Relaxed crystal structures

LuCu2In (Fm-3m), relaxed in PBE:
{"group": "Fm-3m", "cell": {"a": 6.567}, "sites": [["Lu", "4a", 0, 0, 0], ["Cu", "8c", 0.25, 0.25, 0.25], ["In", "4b", 0.5, 0.5, 0.5]]}

LuCu4In (F-43m), relaxed in PBE:
{"group": "F-43m", "cell": {"a": 7.193}, "sites": [["Lu", "4a", 0, 0, 0], ["In", "4c", 0.25, 0.25, 0.25], ["Cu", "16e", 0.6249, 0.6249, 0.6249]]}

YCu4In (F-43m), relaxed in PBE:
{"group": "F-43m", "cell": {"a": 7.255}, "sites": [["Y", "4a", 0, 0, 0], ["In", "4c", 0.25, 0.25, 0.25], ["Cu", "16e", 0.6247, 0.6247, 0.6247]]}

ScCu4In (F-43m), relaxed in PBE:
{"group": "F-43m", "cell": {"a": 7.094}, "sites": [["Sc", "4a", 0, 0, 0], ["In", "4c", 0.25, 0.25, 0.25], ["Cu", "16e", 0.6252, 0.6252, 0.6252]]}

YbCu4In (F-43m), relaxed in PBE:
{"group": "F-43m", "cell": {"a": 7.25}, "sites": [["Yb", "4a", 0, 0, 0], ["In", "4c", 0.25, 0.25, 0.25], ["Cu", "16e", 0.6246, 0.6246, 0.6246]]}

MgCu4In (F-43m), relaxed in PBE:
{"group": "F-43m", "cell": {"a": 7.082}, "sites": [["Mg", "4a", 0, 0, 0], ["In", "4c", 0.25, 0.25, 0.25], ["Cu", "16e", 0.6253, 0.6253, 0.6253]]}

ZrCu4In (F-43m), relaxed in PBE:
{"group": "F-43m", "cell": {"a": 7.116}, "sites": [["Zr", "4a", 0, 0, 0], ["In", "4c", 0.25, 0.25, 0.25], ["Cu", "16e", 0.6254, 0.6254, 0.6254]]}

ZrCu4Cd (F-43m), relaxed in PBE:
{"group": "F-43m", "cell": {"a": 7.075}, "sites": [["Zr", "4a", 0, 0, 0], ["Cd", "4c", 0.25, 0.25, 0.25], ["Cu", "16e", 0.625, 0.625, 0.625]]}

TmCu4In (F-43m), relaxed in PBE:
{"group": "F-43m", "cell": {"a": 7.206}, "sites": [["Tm", "4a", 0, 0, 0], ["In", "4c", 0.25, 0.25, 0.25], ["Cu", "16e", 0.6248, 0.6248, 0.6248]]}

Y2CuIn (Fm-3m), relaxed in PBE:
{"group": "Fm-3m", "cell": {"a": 7.308}, "sites": [["Cu", "4a", 0, 0, 0], ["Y", "8c", 0.25, 0.25, 0.25], ["In", "4b", 0.5, 0.5, 0.5]]}
